Relaxed structures from a DFT study of interstitial H in amorphous In-Ga-Zn oxide (In:Ga:Zn = 4:1:1)

They can include metastable forms and reference structures, such as a clean host or a free molecule. Learned potentials proposed many of the starting structures, and made any amorphous part.

A periodic cell (Ga12HIn48O102Zn12, charge -1), relaxed in HSE06:
175
Lattice="13.1555 0 0 0 13.1555 0 0 0 13.1555" pbc="T T T"
O 1.143 0.664 0.228
In 3.561 7.385 0.196
O 4.92 3.457 0.299
In 8.874 3.72 0.505
In 7.147 6.941 0.478
O 9.588 11.14 0.628
O 2.398 5.674 0.708
Ga 11.398 1.52 0.809
In 6.023 1.723 0.873
O 2.421 11.523 0.866
O 9.591 1.707 1.042
In 3.011 0.43 1.18
O 12.175 5.311 1.229
In 10.572 6.631 1.233
O 0.794 8.229 1.214
O 11.628 12.907 1.2
In 0.372 11.999 1.274
O 5.287 10.988 1.541
O 7.418 0.141 1.61
In 3.488 4.134 1.577
O 8.917 7.885 1.627
O 7.419 3.033 1.868
In 0.735 6.263 1.991
In 3.494 10.002 1.957
O 9.753 4.703 2.134
O 6.488 5.837 2.059
O 12.117 2.527 2.156
O 3.827 7.96 2.177
O 2.704 2.325 2.269
O 4.815 0.655 2.401
O 12.303 10.618 2.392
In 10.459 11.509 2.529
Ga 11.691 4.247 2.676
In 8.613 1.455 2.926
In 6.175 12.202 2.943
O 1.153 0.055 2.952
O 11.817 7.311 3.014
In 0.775 2.198 3.212
O 0.673 4.397 3.175
In 7.785 4.785 3.241
In 0.014 8.934 3.162
In 5.11 6.807 3.32
O 6.427 8.507 3.263
O 3.848 5.034 3.426
O 8.66 10.795 3.383
In 8.493 8.648 3.505
O 1.971 10.097 3.456
O 10.146 0.053 3.848
O 1.592 7.03 3.863
In 3.835 1.68 4.007
O 7.334 0.33 4.28
O 8.374 3.055 4.439
O 8.733 6.433 4.357
O 5.411 2.834 4.526
O 11.19 4.692 4.457
O 5.504 11.003 4.541
In 2.118 5.067 4.633
In 1.57 12.012 4.691
O 12.542 2.139 4.795
O 6.271 5.596 4.79
In 10.837 6.831 4.779
Zn 8.677 12.146 4.818
O 3.432 13.016 4.781
O 10.135 8.796 4.857
Ga 5.907 9.273 4.869
O 2.231 2.743 4.999
In 2.437 8.698 5.007
In 11.857 0.277 5.142
O 12.659 11.539 5.129
O 4.514 8.043 5.214
O 0.157 8.709 5.446
Zn 9.491 4.144 5.526
Ga 5.16 4.323 5.559
In 6.953 1.918 5.707
O 7.431 8.559 5.687
Ga 7.407 6.647 5.891
In 12.433 3.811 6.01
O 2.711 10.632 6.035
O 1.029 0.289 6.24
O 0.823 5.154 6.232
In 4.531 12.032 6.191
O 3.726 5.19 6.345
Zn 12.528 10.141 6.491
Ga 1.775 1.925 6.626
In 9.176 9.357 6.594
O 8.813 11.425 6.563
O 5.619 0.643 6.766
O 8.451 5.386 6.804
O 11.455 6.439 6.77
In 0.388 7.082 6.798
O 2.463 7.7 6.831
O 6.051 3.543 7
O 10.607 3.53 7.009
Ga 4.214 6.988 6.965
O 11.208 0.241 7.121
O 8.306 1.162 7.085
O 6.083 6.845 7.322
O 5.922 10.989 7.327
O 0.358 2.771 7.536
Zn 10.003 1.803 7.723
O 10.971 9.862 7.664
In 7.358 12.547 7.738
O 3.159 2.477 7.831
Ga 2.344 10.725 7.84
Zn 10.406 11.727 7.808
Zn 13.006 12.817 7.847
In 10.185 5.384 8.11
O 0.539 10.86 8.094
O 3.404 12.228 8.216
O 8.805 8.2 8.255
In 7.046 4.656 8.449
H 0.947 0.672 8.508
In 5.202 1.682 8.529
In 3.07 4.495 8.463
O 3.804 6.487 8.8
O 0.508 7.311 8.829
Zn 6.981 7.931 8.863
O 3.345 9.599 8.909
In 5.007 10.98 9.235
Ga 0.288 3.218 9.298
O 8.88 4.402 9.335
O 8.868 11.938 9.296
O 6.123 12.938 9.401
In 10.407 8.684 9.502
O 11.724 12.197 9.499
In 2.302 0.401 9.588
O 6.439 2.947 9.615
O 1.333 4.727 9.636
O 9.86 1.612 9.684
O 11.886 4.098 9.75
In 2.298 7.967 9.655
O 6.595 9.654 9.781
O 6.844 6.215 9.929
O 10.517 6.572 9.86
In 12.527 6.153 10.106
Ga 10.211 13.033 10.117
O 4.024 1.269 10.235
In 13.136 10.771 10.279
O 0.904 1.921 10.432
Ga 7.959 10.7 10.442
O 3.902 4.305 10.493
O 12.13 8.995 10.498
Zn 7.96 2.362 10.619
In 4.954 6.089 10.709
O 1.594 12.034 10.725
Zn 10.862 2.875 10.906
Zn 8.905 5.432 10.96
O 9.373 9.714 11.003
O 1.492 9.273 11.169
Zn 5.628 0.03 11.315
O 3.042 6.892 11.332
O 4.59 11.373 11.301
O 9.199 3.424 11.717
In 1.878 5.168 11.733
In 3.98 2.658 11.759
O 0.237 6.44 11.892
O 7.253 11.605 11.909
O 10.162 13.033 11.901
In 2.666 10.812 11.97
O 7.105 1.279 12.143
Ga 0.697 1.997 12.254
O 12.034 2.27 12.402
In 12.995 8.564 12.48
O 2.058 3.262 12.554
O 12.867 10.832 12.594
O 5.346 6.558 12.675
Zn 11.199 11.668 12.733
O 4.423 0.83 12.839
O 8.747 5.826 12.846
In 5.785 10.31 12.775
O 7.216 8.855 12.868
O 3.853 9.396 13.013
In 8.44 12.977 13.009
O 11.027 8.13 13.057
In 9.266 9.22 13.051

A periodic cell (Ga12HIn48O102Zn12, charge -1), relaxed in r2SCAN:
175
Lattice="13.1555 0 0 0 13.1555 0 0 0 13.1555" pbc="T T T"
O 1.2 0.572 0.132
O 5.005 3.413 0.18
In 3.433 7.389 0.229
In 8.883 3.723 0.477
In 7.104 6.897 0.454
Ga 11.467 1.49 0.8
In 6.036 1.63 0.83
O 2.437 5.519 0.767
O 9.665 11.13 0.751
O 9.642 1.729 0.934
O 2.555 11.486 0.857
O 0.899 8.084 1.11
In 3.055 0.449 1.159
O 12.116 5.274 1.199
In 10.511 6.665 1.209
In 0.504 11.965 1.296
O 11.741 12.897 1.276
O 5.489 10.995 1.442
O 7.46 0.183 1.591
O 8.829 7.944 1.637
In 3.878 4.251 1.663
O 7.395 3.052 1.828
In 0.722 6.141 1.968
In 3.729 10.07 2.044
O 9.716 4.717 2.15
O 6.361 5.854 2.079
O 2.819 2.481 2.2
O 12.125 2.511 2.185
O 3.781 7.97 2.22
O 4.828 0.571 2.439
O 12.441 10.635 2.484
Ga 11.622 4.228 2.664
In 10.524 11.538 2.692
O 1.511 0.146 2.84
In 8.609 1.524 2.888
O 11.783 7.335 2.95
In 0.158 8.85 3.021
In 6.439 12.041 2.956
In 0.858 2.251 3.149
O 0.608 4.41 3.25
In 7.75 4.832 3.24
In 5.128 6.975 3.428
O 2.027 10.12 3.395
O 8.447 10.92 3.382
In 8.355 8.747 3.53
O 6.275 8.755 3.464
O 3.902 5.096 3.579
O 10.119 0.331 3.707
In 3.803 1.642 3.943
O 1.527 7.051 3.852
O 7.369 0.332 4.324
O 8.658 6.538 4.28
O 8.332 3.126 4.424
O 5.136 11.109 4.351
O 5.378 2.828 4.504
O 11.171 4.642 4.46
In 2.077 5.095 4.694
In 10.756 6.802 4.677
In 1.406 12.027 4.695
O 6.254 5.627 4.794
O 12.821 1.981 4.892
O 10.069 8.809 4.936
O 10.948 11.435 4.906
Zn 8.871 12.231 4.87
O 2.263 2.828 5.019
In 2.44 8.738 4.964
In 11.862 0.164 5.051
Ga 5.787 9.508 5.235
O 4.486 8.067 5.331
O 3.07 0.311 5.373
O 0.091 8.819 5.353
Ga 5.054 4.375 5.451
In 6.937 1.94 5.648
Zn 9.511 4.046 5.575
Zn 11.685 9.845 5.595
O 7.413 8.567 5.734
Ga 7.361 6.673 5.895
In 12.493 3.736 5.989
O 2.656 10.666 5.973
In 4.479 12.096 6.164
O 0.784 5.184 6.324
O 3.687 5.274 6.359
Ga 1.965 1.774 6.566
O 8.655 11.469 6.633
O 8.4 5.351 6.706
O 11.407 6.653 6.679
In 9.033 9.393 6.722
In 0.323 7.178 6.776
O 2.371 7.787 6.831
O 5.757 0.549 6.922
O 5.636 10.48 6.898
O 8.408 1.404 7.029
O 5.927 3.58 6.976
Ga 4.188 7.083 7.023
O 11.195 0.403 7.091
O 10.69 3.698 7.054
O 6.088 6.812 7.375
O 1.437 0.228 7.516
O 0.352 2.595 7.516
O 10.96 9.911 7.61
Zn 10.52 11.802 7.633
Zn 10.053 2.033 7.803
O 3.179 2.521 7.833
H 0.045 10.157 7.788
Ga 2.507 10.483 7.782
In 7.588 12.832 7.82
In 10.055 5.781 8.016
Zn 12.83 0.461 8.156
O 8.964 7.909 8.204
O 3.634 11.95 8.227
In 5.171 2.001 8.38
In 3.096 4.566 8.393
In 7.112 4.602 8.425
O 0.765 10.429 8.373
O 3.787 6.534 8.833
O 0.468 7.231 8.846
Zn 7.09 7.758 8.9
O 3.473 9.352 8.875
In 5.168 10.64 9.069
O 9.169 12.022 9.218
In 2.51 0.256 9.342
Ga 0.407 3.164 9.254
O 9.005 4.524 9.251
O 6.78 2.731 9.406
In 10.462 8.749 9.531
O 6.565 12.245 9.49
O 12.014 12.411 9.505
O 6.85 9.528 9.599
O 9.965 1.626 9.719
O 1.448 4.632 9.682
In 2.238 7.899 9.725
O 12.032 3.982 9.849
O 6.884 6.105 9.996
O 10.565 6.634 9.956
O 4.29 1.091 10.083
O 0.863 1.584 10.128
In 12.523 6.019 10.091
Ga 10.412 13.051 10.143
O 4.298 4.09 10.167
Ga 7.963 10.897 10.296
In 0.077 10.883 10.416
O 12.182 9.121 10.52
Zn 8.091 2.237 10.653
In 4.942 6.011 10.734
O 1.773 12.058 10.691
Zn 8.931 5.442 10.94
O 9.386 9.848 10.929
Zn 10.926 2.88 10.967
O 1.574 9.246 11.24
O 4.718 11.235 11.183
Zn 5.693 13.045 11.2
O 2.975 6.707 11.369
In 4.069 2.571 11.621
O 9.229 3.459 11.668
In 1.747 5.069 11.873
O 0.171 6.396 11.915
O 10.29 12.972 11.927
Ga 0.747 1.735 12.002
In 2.81 10.796 11.978
O 7.401 11.524 11.979
O 7.14 1.178 12.056
O 2.071 3.066 12.193
O 12.135 2.162 12.35
In 12.997 8.538 12.448
O 12.954 10.829 12.649
O 5.255 6.487 12.724
O 7.248 8.721 12.684
In 5.875 10.235 12.702
O 4.456 0.771 12.758
O 8.768 5.826 12.857
Zn 11.266 11.621 12.867
O 3.952 9.346 13.03
In 9.234 9.283 12.982
In 8.537 12.959 13.026
O 11.012 8.188 13.06

A periodic cell (Ga12HIn48O102Zn12, charge -1), relaxed in HSE06:
175
Lattice="13.1555 0 0 0 13.1555 0 0 0 13.1555" pbc="T T T"
O 1.228 0.565 0.115
O 4.957 3.404 0.215
In 3.564 7.338 0.182
In 8.901 3.733 0.486
In 7.152 6.908 0.452
O 2.444 5.546 0.736
Ga 11.467 1.506 0.808
In 6.029 1.644 0.839
O 9.666 11.141 0.758
O 2.537 11.466 0.831
O 9.648 1.745 0.954
O 0.81 8.11 1.137
In 3.057 0.424 1.165
O 12.139 5.333 1.231
In 10.535 6.702 1.243
In 0.499 11.973 1.285
O 11.752 12.915 1.267
O 5.439 10.979 1.474
O 7.446 0.185 1.59
In 3.773 4.203 1.665
O 8.855 7.958 1.655
O 7.407 3.055 1.816
In 0.762 6.171 1.967
In 3.673 10.021 1.992
O 9.731 4.735 2.139
O 6.421 5.906 2.085
O 2.786 2.443 2.222
O 12.15 2.547 2.161
O 3.811 7.933 2.161
O 4.818 0.586 2.437
O 12.435 10.664 2.493
Ga 11.648 4.255 2.662
In 10.523 11.553 2.694
O 1.508 0.13 2.827
In 8.61 1.52 2.886
O 11.74 7.382 2.984
In 0.125 8.868 3.028
In 6.43 12.041 2.953
In 0.842 2.241 3.17
O 0.652 4.415 3.215
In 7.764 4.838 3.23
In 5.128 6.96 3.414
O 2.034 10.099 3.386
O 8.448 10.918 3.368
O 3.887 5.093 3.537
O 6.276 8.733 3.479
In 8.344 8.753 3.533
O 10.127 0.326 3.693
O 1.534 7.06 3.84
In 3.791 1.624 3.957
O 7.379 0.343 4.307
O 8.656 6.52 4.303
O 8.321 3.132 4.418
O 5.217 11.133 4.409
O 11.182 4.663 4.451
O 5.347 2.8 4.563
In 2.083 5.097 4.673
In 10.741 6.81 4.69
In 1.41 12.049 4.706
O 6.243 5.61 4.786
O 12.761 2.001 4.87
O 10.924 11.44 4.919
Zn 8.864 12.218 4.863
O 2.239 2.798 5.018
In 2.421 8.743 4.963
O 10.038 8.807 4.95
In 11.879 0.146 5.052
Ga 5.776 9.492 5.244
O 4.456 8.063 5.292
O 3.089 0.279 5.367
O 0.075 8.816 5.354
Ga 5.076 4.361 5.492
In 6.943 1.921 5.645
Zn 9.509 4.067 5.561
Zn 11.658 9.838 5.603
O 7.409 8.569 5.735
Ga 7.339 6.67 5.886
In 12.484 3.739 5.985
O 2.638 10.664 5.976
In 4.485 12.081 6.184
O 0.754 5.206 6.255
O 3.685 5.259 6.351
Ga 1.965 1.813 6.6
O 8.615 11.463 6.638
O 8.385 5.363 6.724
O 11.401 6.661 6.68
In 9.015 9.394 6.721
In 0.323 7.175 6.767
O 2.366 7.785 6.816
O 5.765 0.541 6.938
O 5.571 10.427 6.928
O 8.411 1.383 7.02
O 5.957 3.576 7.001
O 10.685 3.694 7.034
Ga 4.172 7.079 6.995
O 11.217 0.383 7.096
O 6.054 6.858 7.333
O 0.388 2.649 7.509
O 1.459 0.272 7.55
O 10.929 9.915 7.616
Zn 10.474 11.802 7.61
Zn 10.061 2.022 7.79
O 3.224 2.549 7.814
H 0.044 10.159 7.791
Ga 2.502 10.479 7.784
In 7.584 12.837 7.838
In 10.038 5.819 8.006
Zn 12.84 0.387 8.169
O 8.958 7.929 8.208
O 3.628 11.941 8.238
In 5.184 1.992 8.39
In 7.168 4.545 8.436
In 3.133 4.563 8.407
O 0.752 10.473 8.362
O 3.79 6.528 8.818
O 0.491 7.211 8.834
Zn 7.068 7.759 8.859
O 3.437 9.358 8.905
In 5.152 10.623 9.08
O 9.157 12.021 9.225
Ga 0.438 3.165 9.26
O 9.054 4.53 9.25
In 2.518 0.237 9.368
O 6.818 2.684 9.392
In 10.448 8.767 9.537
O 6.557 12.226 9.488
O 12.017 12.408 9.55
O 6.824 9.516 9.617
O 9.984 1.62 9.713
O 1.49 4.623 9.679
In 2.241 7.882 9.737
O 12.079 3.991 9.877
O 6.886 6.079 9.926
O 10.582 6.654 9.929
O 4.279 1.105 10.087
O 0.897 1.596 10.145
In 12.523 6.032 10.079
Ga 10.404 13.045 10.145
O 4.332 4.067 10.171
Ga 7.938 10.887 10.304
In 0.075 10.871 10.422
O 12.171 9.125 10.514
Zn 8.105 2.224 10.682
In 4.972 5.988 10.687
O 1.776 12.027 10.682
Zn 8.968 5.436 10.943
O 9.36 9.838 10.934
Zn 10.939 2.88 10.957
O 1.56 9.226 11.245
O 4.711 11.227 11.197
Zn 5.683 13.041 11.207
O 3.02 6.688 11.354
In 4.055 2.573 11.637
O 9.243 3.456 11.683
In 1.75 5.088 11.855
O 0.19 6.415 11.881
O 10.247 12.974 11.924
Ga 0.755 1.75 12.015
In 2.804 10.768 11.962
O 7.381 11.529 11.984
O 7.133 1.177 12.075
O 2.07 3.095 12.201
O 12.142 2.153 12.353
In 12.981 8.545 12.45
O 12.936 10.835 12.641
O 5.347 6.478 12.652
In 5.866 10.253 12.732
O 4.452 0.783 12.77
O 8.779 5.825 12.85
O 7.252 8.762 12.756
Zn 11.26 11.656 12.871
O 10.997 8.188 13.047
O 3.955 9.324 13.006
In 9.241 9.3 12.995
In 8.516 12.952 13.032
